Relaxed structures from a DFT study of an O vacancy in a stack of amorphous Al2O3 between Ru(0001) electrodes

They can include metastable forms and reference structures, such as a clean host or a free molecule. Learned potentials proposed many of the starting structures, and made any amorphous part.

A periodic cell (Al56O83Ru75, net moment 1.2 μB), relaxed in HSE06:
214
Lattice="9.7515 0 0 0.3751 9.7442 0 0.039 -0.5959 27.3026" pbc="T T T"
Ru 9.369 4.234 0.04
Ru 4.781 5.513 0.019
Ru 7.509 6.239 0.014
Ru 2.979 7.529 0.037
Ru 8.222 8.848 0.009
Ru 3.338 0.393 0.077
Ru 5.964 0.984 0.103
Ru 8.588 1.671 0.053
Ru 1.467 2.321 0.088
Ru 4.019 2.928 0.054
Ru 2.158 4.973 0.079
Ru 0.352 6.792 0.062
Ru 5.543 8.201 0.085
Ru 6.329 5.134 2.041
Ru 7.458 0.57 2.085
Ru 0.317 1.217 2.081
Ru 2.944 1.885 2.143
Ru 5.57 2.555 2.091
Ru 8.19 3.177 2.055
Ru 1.049 3.817 2.148
Ru 3.695 4.466 2.097
Ru 8.954 5.776 2.09
Ru 1.821 6.435 2.091
Ru 4.439 7.058 2.084
Ru 7.084 7.729 2.066
Ru 9.705 8.372 2.068
Ru 2.565 9.027 2.066
Ru 5.194 9.669 2.096
Ru 3.309 0.367 4.212
Ru 5.965 1.028 4.217
Ru 8.574 1.666 4.201
Ru 1.458 2.299 4.243
Ru 4.078 2.969 4.21
Ru 6.708 3.619 4.199
Ru 9.312 4.267 4.216
Ru 2.204 4.912 4.223
Ru 4.837 5.563 4.203
Ru 7.448 6.211 4.214
Ru 0.309 6.871 4.209
Ru 2.961 7.531 4.191
Ru 5.577 8.158 4.2
Ru 8.215 8.812 4.205
Ru 1.074 9.453 4.227
Ru 4.81 -0.077 6.285
Ru 7.445 0.6 6.342
Ru 5.596 2.527 6.326
Ru 3.7 4.483 6.334
Ru 6.33 5.117 6.315
Ru 8.955 5.775 6.331
Ru 1.81 6.436 6.305
Ru 4.444 7.063 6.34
Ru 9.701 8.367 6.339
Ru 0.308 1.232 6.365
Ru 2.949 1.874 6.377
Ru 8.209 3.174 6.362
Ru 1.06 3.824 6.358
Ru 7.063 7.708 6.353
Ru 2.561 9.026 6.355
Ru 4.086 2.998 8.344
Ru 8.222 8.782 8.348
Ru 3.347 0.331 8.379
Ru 5.888 0.966 8.362
Ru 8.587 1.597 8.412
Ru 1.467 2.309 8.407
Ru 6.676 3.612 8.369
Ru 9.361 4.315 8.412
Ru 2.222 4.911 8.372
Ru 4.839 5.588 8.358
Ru 7.477 6.235 8.381
Ru 0.334 6.841 8.389
Ru 2.931 7.474 8.357
Ru 5.543 8.2 8.376
Ru 1.097 9.452 8.37
O 4.775 -0.049 9.89
O 6.241 3.49 10.235
O 8.665 1.141 10.461
Al 2.628 4.017 10.662
Al 7.796 7.205 10.78
O 1.569 2.536 11.128
Al 9.549 2.484 11.131
O 8.926 4.181 11.104
O 7.274 8.796 11.335
Al 7.103 4.444 11.369
Al 5.239 -0.038 11.622
O 6.569 6.137 11.648
Al 7.879 0.483 11.943
O 3.982 3.675 11.858
O 1.873 5.068 11.98
O 9.07 6.761 12.133
Al 9.899 5.207 12.206
O 6.315 1.232 12.287
O 3.927 1.141 12.48
Al 2.355 1.996 12.669
Al 5.29 2.649 12.73
O 9.08 1.952 12.784
O 4.916 8.508 12.757
O 6.868 3.636 12.91
Al 5.689 6.909 13.002
O 1.622 0.452 13.241
Al 3.187 4.611 13.223
O 9.012 9.242 13.267
O 4.26 6.028 13.465
Al 3.287 -0.228 13.68
Al 8.748 7.579 13.712
O 9.473 4.478 13.792
Al 9.72 0.677 14.021
Al 8.15 3.203 14.149
O 7.039 7.24 14.222
O 4.767 3.305 14.355
O 2.365 5.153 14.753
O 10.02 6.999 14.86
O 3.272 8.209 14.941
O 8.528 1.64 15.109
Al 0.633 5.219 15.13
O 3.696 0.779 15.196
Al 3.272 2.557 15.185
Al 3.611 6.424 15.184
O 0.522 -0.139 15.561
O 7.317 4.019 15.581
O 5.247 5.969 15.819
Al 5.533 4.164 15.876
Al 6.633 7.326 16.01
Al 1.185 7.922 16.11
O 1.84 2.357 16.388
O 7.941 8.659 16.439
Al 3.844 9.234 16.365
Al 7.744 0.71 16.481
O 3.969 3.527 16.608
O 9.745 4.785 16.616
O 2.545 6.795 16.729
Al 0.876 1.002 16.856
O 6.245 1.438 16.856
O 5.287 8.369 16.884
Al 8.102 4.596 17.143
O 7.5 6.362 17.343
O 2.115 -0.17 17.579
O 0.447 8.006 17.732
O 9.088 1.195 17.762
Al 2.686 3.085 17.801
O 6.181 4.012 17.802
Al 8.5 7.675 18.127
Al 5.633 2.298 18.176
Al 2.981 6.265 18.334
O 3.901 1.964 18.649
O 4.725 6.368 18.611
Al 5.63 7.901 18.551
O 8.63 3.953 18.829
O 2.554 4.644 18.8
O 1.253 2.569 18.996
O 7.211 8.573 19.032
Al 1.525 8.754 18.978
Al 9.228 2.275 19.222
Al 5.635 4.999 19.169
O 6.618 1.665 19.614
O 2.557 7.442 19.561
O 9.023 6.801 19.788
O 4.906 8.926 19.758
Al 1.674 3.879 20.138
O 5.036 3.811 20.245
Al 8.506 5.131 20.235
O 6.74 5.849 20.212
O 10.059 9.148 20.17
Al 6.134 0.013 20.28
Al 3.428 1.471 20.273
O 2.25 0.163 20.487
Al 3.573 8.24 20.826
Al 6.257 2.86 20.943
O 9.43 1.82 21.043
Al 8.893 8.072 21.086
O 2.699 2.878 21.162
O 7.781 3.788 21.193
O 0.537 4.754 21.16
O 4.829 1.032 21.307
O 7.268 -0.42 21.583
Al 0.725 0.363 21.568
O 4.869 7.297 21.821
Al 6.297 6.227 21.885
O 7.952 6.794 22.321
O 2.584 8.078 22.325
Al 8.428 2.604 22.372
O 6.497 2.377 22.625
O 9.884 8.808 22.602
Al 2.653 2.722 22.899
O 1.659 1.272 23.044
Al 0.603 4.802 22.953
Al 5.032 0.942 23.079
O 5.952 5.061 23.167
Al 7.948 -0.156 23.359
Al 4.122 7.743 23.419
O 4.215 2.439 23.607
O 9.11 3.772 23.566
O 2.142 4.236 23.599
O 3.787 -0.224 23.738
O 8.664 1.406 23.726
O 0.399 6.348 23.735
Al 1.455 7.77 23.668
Al 5.666 3.449 23.915
O 6.288 0.209 23.982
Al 8.461 6.709 24.038
O 2.967 6.75 24.368
O 5.624 7.429 24.387
Al 2.289 0.397 24.485
O 8.274 8.313 24.7
Al 5.929 5.797 24.913
Al 8.566 2.719 25.013
O 1.527 8.933 24.993
Al 2.883 5.121 25.06
O 6.816 3.047 25.184
O 4.635 4.604 25.154
O 7.648 5.718 25.192
Al 6.54 8.735 25.225
O 2.836 1.303 25.882
Ru 6.741 3.01 27.288
Ru 1.133 8.843 27.266

A periodic cell (Al56O83Ru75, net moment 1.8 μB), relaxed in HSE06:
214
Lattice="9.7515 0 0 0.3751 9.7442 0 0.039 -0.5959 27.3026" pbc="T T T"
Ru 9.381 4.231 0.04
Ru 4.796 5.514 0.016
Ru 7.513 6.236 0.01
Ru 2.99 7.525 0.036
Ru 8.232 8.837 0.007
Ru 3.349 0.387 0.071
Ru 5.977 0.988 0.099
Ru 8.6 1.669 0.051
Ru 1.479 2.316 0.08
Ru 4.032 2.925 0.051
Ru 2.167 4.965 0.074
Ru 0.365 6.791 0.059
Ru 5.568 8.187 0.077
Ru 6.339 5.128 2.036
Ru 7.467 0.564 2.084
Ru 0.328 1.213 2.077
Ru 2.955 1.88 2.139
Ru 5.578 2.548 2.088
Ru 8.2 3.171 2.054
Ru 1.06 3.809 2.143
Ru 3.703 4.459 2.095
Ru 8.963 5.772 2.087
Ru 1.83 6.43 2.089
Ru 4.449 7.053 2.083
Ru 7.093 7.724 2.059
Ru 9.714 8.368 2.064
Ru 2.577 9.02 2.06
Ru 5.204 9.663 2.094
Ru 3.318 0.363 4.21
Ru 5.97 1.021 4.215
Ru 8.581 1.664 4.199
Ru 1.467 2.29 4.236
Ru 4.087 2.965 4.208
Ru 6.714 3.614 4.196
Ru 9.316 4.259 4.209
Ru 2.215 4.909 4.221
Ru 4.844 5.557 4.201
Ru 7.449 6.204 4.211
Ru 0.318 6.869 4.204
Ru 2.968 7.526 4.189
Ru 5.585 8.151 4.197
Ru 8.222 8.808 4.201
Ru 1.085 9.443 4.22
Ru 4.818 -0.084 6.282
Ru 7.45 0.592 6.334
Ru 5.601 2.52 6.327
Ru 1.06 3.814 6.338
Ru 3.713 4.472 6.329
Ru 6.338 5.112 6.324
Ru 8.96 5.771 6.31
Ru 1.815 6.437 6.304
Ru 4.451 7.057 6.34
Ru 7.068 7.708 6.348
Ru 9.704 8.362 6.328
Ru 0.314 1.226 6.354
Ru 2.957 1.876 6.374
Ru 8.211 3.173 6.365
Ru 2.57 9.023 6.351
Ru 8.234 8.778 8.341
Ru 3.355 0.33 8.38
Ru 5.892 0.958 8.362
Ru 8.595 1.605 8.417
Ru 1.449 2.303 8.386
Ru 4.104 2.994 8.361
Ru 6.66 3.612 8.38
Ru 9.369 4.297 8.395
Ru 2.215 4.915 8.351
Ru 4.85 5.58 8.36
Ru 7.48 6.233 8.384
Ru 0.339 6.837 8.379
Ru 2.927 7.482 8.355
Ru 5.55 8.199 8.378
Ru 1.101 9.444 8.362
O 4.773 -0.043 9.913
O 6.01 3.547 10.255
O 8.611 1.122 10.482
Al 2.489 4.041 10.589
Al 7.746 7.228 10.747
Al 9.452 2.505 11.104
O 8.82 4.193 11.117
O 1.465 2.603 11.179
Al 6.999 4.473 11.315
O 7.233 8.785 11.415
Al 5.237 -0.033 11.633
O 6.518 6.17 11.648
O 1.783 5.178 11.906
Al 7.857 0.482 11.965
O 3.724 3.591 12.02
O 9.019 6.795 12.128
Al 9.801 5.235 12.169
O 6.302 1.239 12.327
O 3.937 1.147 12.502
Al 2.423 2.026 12.532
O 9.018 1.991 12.794
Al 5.283 2.646 12.779
O 4.886 8.546 12.795
O 6.799 3.68 12.889
Al 5.714 6.978 13.004
Al 3.086 4.888 13.088
O 1.638 0.603 13.299
O 9.049 9.266 13.266
O 4.263 6.104 13.453
Al 3.27 -0.197 13.713
Al 8.747 7.611 13.703
O 9.476 4.487 13.764
Al 9.695 0.735 14.04
Al 8.126 3.218 14.102
O 7.043 7.286 14.231
O 4.796 3.205 14.437
O 2.353 5.152 14.687
O 10.018 7.015 14.855
O 3.207 8.216 14.964
O 8.492 1.666 15.12
Al 0.613 5.235 15.108
O 3.729 0.751 15.232
Al 3.612 6.423 15.213
Al 3.409 2.508 15.35
O 7.347 4.067 15.521
O 0.518 -0.11 15.559
O 5.255 5.976 15.799
Al 5.582 4.172 15.898
Al 6.649 7.354 16.017
Al 1.202 7.944 16.096
O 1.89 2.341 16.394
Al 3.825 9.22 16.399
Al 7.699 0.76 16.512
O 7.911 8.706 16.456
O 9.772 4.758 16.601
O 3.988 3.585 16.692
O 2.544 6.754 16.729
Al 0.864 1.015 16.871
O 6.222 1.521 16.936
O 5.269 8.36 16.888
Al 8.12 4.594 17.124
O 7.529 6.374 17.323
O 2.092 -0.188 17.581
O 6.273 4.075 17.713
O 0.444 7.996 17.717
O 9.076 1.205 17.761
Al 2.676 3.077 17.852
Al 8.503 7.675 18.14
Al 5.631 2.392 18.295
Al 2.984 6.235 18.344
O 3.869 1.894 18.623
O 4.735 6.362 18.613
Al 5.604 7.92 18.56
O 8.634 3.963 18.836
O 2.547 4.629 18.843
O 1.223 2.554 18.998
O 7.195 8.543 19.04
Al 1.509 8.735 18.979
Al 5.725 5.024 19.097
Al 9.171 2.259 19.248
O 2.561 7.434 19.545
O 6.754 1.617 19.625
O 9.017 6.791 19.794
O 4.896 8.95 19.765
O 5.175 3.622 19.939
Al 1.652 3.844 20.161
O 10.052 9.134 20.172
Al 6.17 -0.002 20.282
Al 3.443 1.427 20.263
Al 8.518 5.119 20.264
O 6.733 5.81 20.253
O 2.248 0.147 20.499
Al 3.564 8.226 20.822
Al 6.303 2.798 20.941
O 9.448 1.807 21.063
O 2.753 2.875 21.145
Al 8.906 8.049 21.114
O 7.8 3.756 21.199
O 0.536 4.739 21.18
O 4.886 1.07 21.279
O 7.266 -0.456 21.604
Al 0.729 0.347 21.583
O 4.859 7.281 21.782
Al 6.304 6.243 21.921
O 7.981 6.765 22.323
O 2.577 8.054 22.313
Al 8.449 2.589 22.399
O 6.515 2.364 22.636
O 9.892 8.793 22.608
Al 2.673 2.712 22.892
O 1.674 1.266 23.033
Al 0.613 4.787 22.977
Al 5.066 0.94 23.074
O 5.938 5.038 23.146
Al 7.958 -0.172 23.386
Al 4.129 7.73 23.391
O 4.234 2.429 23.593
O 9.125 3.755 23.586
O 2.162 4.225 23.589
O 3.8 -0.232 23.688
O 8.681 1.387 23.739
O 0.411 6.334 23.75
Al 1.472 7.75 23.678
Al 5.676 3.448 23.933
O 6.299 0.202 24.006
Al 8.471 6.686 24.052
O 5.668 7.413 24.283
O 2.99 6.735 24.351
Al 2.314 0.388 24.475
O 8.281 8.292 24.706
Al 5.917 5.814 24.94
Al 8.577 2.696 25.039
O 1.551 8.927 24.981
O 4.646 4.587 25.146
Al 2.896 5.11 25.066
O 6.827 3.022 25.187
O 7.64 5.687 25.178
Al 6.531 8.695 25.224
O 2.858 1.292 25.87
Ru 6.75 3.002 27.291
Ru 1.148 8.836 27.264

A periodic cell (Al56O84Ru75, net moment 1.1 μB), relaxed in HSE06:
215
Lattice="9.7515 0 0 0.3751 9.7442 0 0.039 -0.5959 27.3026" pbc="T T T"
Ru 8.593 1.669 0.049
Ru 9.376 4.233 0.037
Ru 4.785 5.51 0.016
Ru 7.514 6.237 0.011
Ru 2.984 7.527 0.032
Ru 8.227 8.845 0.004
Ru 3.344 0.39 0.072
Ru 5.969 0.983 0.1
Ru 1.471 2.319 0.085
Ru 4.025 2.926 0.051
Ru 2.162 4.969 0.077
Ru 0.357 6.789 0.057
Ru 5.547 8.199 0.081
Ru 6.334 5.131 2.037
Ru 7.463 0.567 2.081
Ru 0.322 1.215 2.077
Ru 2.949 1.883 2.139
Ru 5.575 2.553 2.088
Ru 8.196 3.175 2.052
Ru 1.054 3.814 2.145
Ru 3.701 4.463 2.094
Ru 8.959 5.773 2.085
Ru 1.826 6.433 2.087
Ru 4.444 7.056 2.08
Ru 7.089 7.727 2.061
Ru 9.711 8.369 2.063
Ru 2.57 9.025 2.061
Ru 5.199 9.667 2.092
Ru 3.314 0.365 4.207
Ru 5.969 1.025 4.212
Ru 8.58 1.663 4.195
Ru 1.464 2.297 4.241
Ru 4.083 2.965 4.207
Ru 6.713 3.616 4.194
Ru 9.318 4.264 4.211
Ru 2.209 4.908 4.219
Ru 4.842 5.561 4.198
Ru 7.453 6.209 4.208
Ru 0.314 6.869 4.204
Ru 2.966 7.528 4.185
Ru 5.581 8.155 4.194
Ru 8.22 8.809 4.2
Ru 1.078 9.452 4.222
Ru 4.814 -0.081 6.278
Ru 7.449 0.596 6.335
Ru 5.602 2.523 6.319
Ru 3.706 4.479 6.329
Ru 6.336 5.115 6.308
Ru 8.961 5.772 6.325
Ru 1.816 6.433 6.299
Ru 4.45 7.06 6.334
Ru 7.069 7.705 6.345
Ru 9.707 8.365 6.334
Ru 0.314 1.229 6.361
Ru 2.955 1.871 6.378
Ru 8.216 3.171 6.354
Ru 1.065 3.822 6.356
Ru 2.566 9.025 6.35
Ru 4.098 2.996 8.342
Ru 8.225 8.779 8.341
Ru 3.35 0.325 8.377
Ru 5.895 0.962 8.357
Ru 8.586 1.593 8.402
Ru 1.473 2.304 8.409
Ru 6.681 3.61 8.357
Ru 9.362 4.314 8.405
Ru 2.231 4.911 8.361
Ru 4.845 5.585 8.352
Ru 7.483 6.232 8.373
Ru 0.339 6.84 8.381
Ru 2.935 7.474 8.352
Ru 5.548 8.194 8.37
Ru 1.104 9.447 8.364
O 4.784 -0.066 9.879
O 6.213 3.483 10.221
O 8.64 1.139 10.449
Al 2.646 4.028 10.644
Al 7.786 7.202 10.773
O 1.548 2.507 11.021
Al 9.52 2.489 11.1
O 8.91 4.183 11.081
Al 7.085 4.438 11.347
O 7.274 8.794 11.325
Al 5.243 -0.07 11.618
O 6.562 6.127 11.634
Al 7.869 0.484 11.94
O 3.948 3.63 11.874
O 1.837 5.048 11.94
O 9.059 6.77 12.123
Al 9.872 5.211 12.191
O 6.301 1.222 12.29
O 3.919 1.061 12.43
Al 2.344 1.829 12.452
Al 5.298 2.651 12.746
O 4.913 8.456 12.738
O 9.1 1.95 12.764
O 6.87 3.636 12.895
Al 5.671 6.856 13.002
O 1.612 0.386 13.186
Al 3.079 4.582 13.229
O 8.996 9.246 13.266
O 4.263 5.941 13.461
Al 3.283 -0.281 13.662
Al 8.722 7.583 13.706
O 2.349 2.943 13.791
O 9.44 4.499 13.778
Al 9.724 0.67 14.007
Al 8.146 3.207 14.145
O 7.022 7.227 14.215
O 4.838 3.18 14.412
O 2.308 5.268 14.732
O 9.967 7.012 14.876
O 3.279 8.175 14.914
O 8.529 1.636 15.093
Al 0.597 5.234 15.12
O 3.669 0.734 15.176
Al 3.323 2.504 15.245
Al 3.612 6.407 15.178
O 0.543 -0.141 15.547
O 7.329 4.021 15.583
O 5.251 5.955 15.815
Al 5.544 4.144 15.873
Al 6.629 7.317 16.006
Al 1.166 7.911 16.11
O 1.876 2.321 16.427
O 7.933 8.664 16.435
Al 3.821 9.191 16.353
Al 7.741 0.714 16.473
O 3.957 3.561 16.616
O 9.751 4.774 16.617
O 2.559 6.829 16.746
Al 0.884 0.986 16.862
O 6.245 1.443 16.861
O 5.283 8.362 16.876
Al 8.108 4.594 17.146
O 7.503 6.36 17.341
O 2.115 -0.188 17.586
O 0.436 8.009 17.732
O 9.093 1.198 17.757
Al 2.687 3.094 17.818
O 6.187 4.008 17.805
Al 8.492 7.677 18.127
Al 5.644 2.297 18.19
Al 2.987 6.271 18.341
Al 5.624 7.911 18.547
O 4.731 6.372 18.615
O 3.91 1.975 18.658
O 8.632 3.954 18.834
O 2.556 4.652 18.812
O 1.257 2.577 19.014
O 7.207 8.575 19.032
Al 1.522 8.743 18.979
Al 9.236 2.277 19.223
Al 5.642 5.003 19.168
O 6.625 1.666 19.624
O 2.557 7.44 19.572
O 9.025 6.804 19.789
O 4.904 8.932 19.758
O 5.044 3.818 20.25
Al 1.681 3.888 20.151
Al 8.51 5.134 20.24
O 6.747 5.849 20.213
O 10.063 9.15 20.171
Al 6.134 0.014 20.285
Al 3.431 1.474 20.278
O 2.254 0.167 20.498
Al 3.575 8.245 20.83
Al 6.265 2.867 20.948
O 9.431 1.819 21.047
Al 8.898 8.073 21.088
O 2.707 2.883 21.171
O 7.788 3.793 21.2
O 0.54 4.76 21.169
O 4.831 1.031 21.312
O 7.271 -0.421 21.585
Al 0.728 0.365 21.569
O 4.873 7.301 21.822
Al 6.301 6.228 21.884
O 7.957 6.795 22.323
O 2.588 8.077 22.331
Al 8.434 2.605 22.376
O 6.502 2.377 22.627
O 9.889 8.808 22.604
Al 2.657 2.723 22.906
O 1.662 1.274 23.048
Al 0.606 4.804 22.96
Al 5.035 0.943 23.082
O 5.955 5.062 23.166
Al 7.952 -0.155 23.36
Al 4.126 7.744 23.421
O 4.22 2.44 23.612
O 9.116 3.771 23.572
O 2.147 4.238 23.605
O 3.791 -0.223 23.741
O 8.668 1.406 23.729
O 0.403 6.349 23.742
Al 1.458 7.771 23.672
Al 5.671 3.45 23.915
O 6.293 0.211 23.984
Al 8.465 6.71 24.039
O 2.972 6.753 24.376
O 5.629 7.43 24.386
Al 2.292 0.397 24.486
O 8.277 8.314 24.702
Al 5.934 5.798 24.91
Al 8.571 2.716 25.015
O 1.529 8.935 24.996
Al 2.889 5.122 25.062
O 6.821 3.047 25.185
O 4.641 4.605 25.154
O 7.651 5.717 25.191
Al 6.543 8.737 25.224
O 2.842 1.302 25.882
Ru 6.745 3.008 27.285
Ru 1.139 8.842 27.262
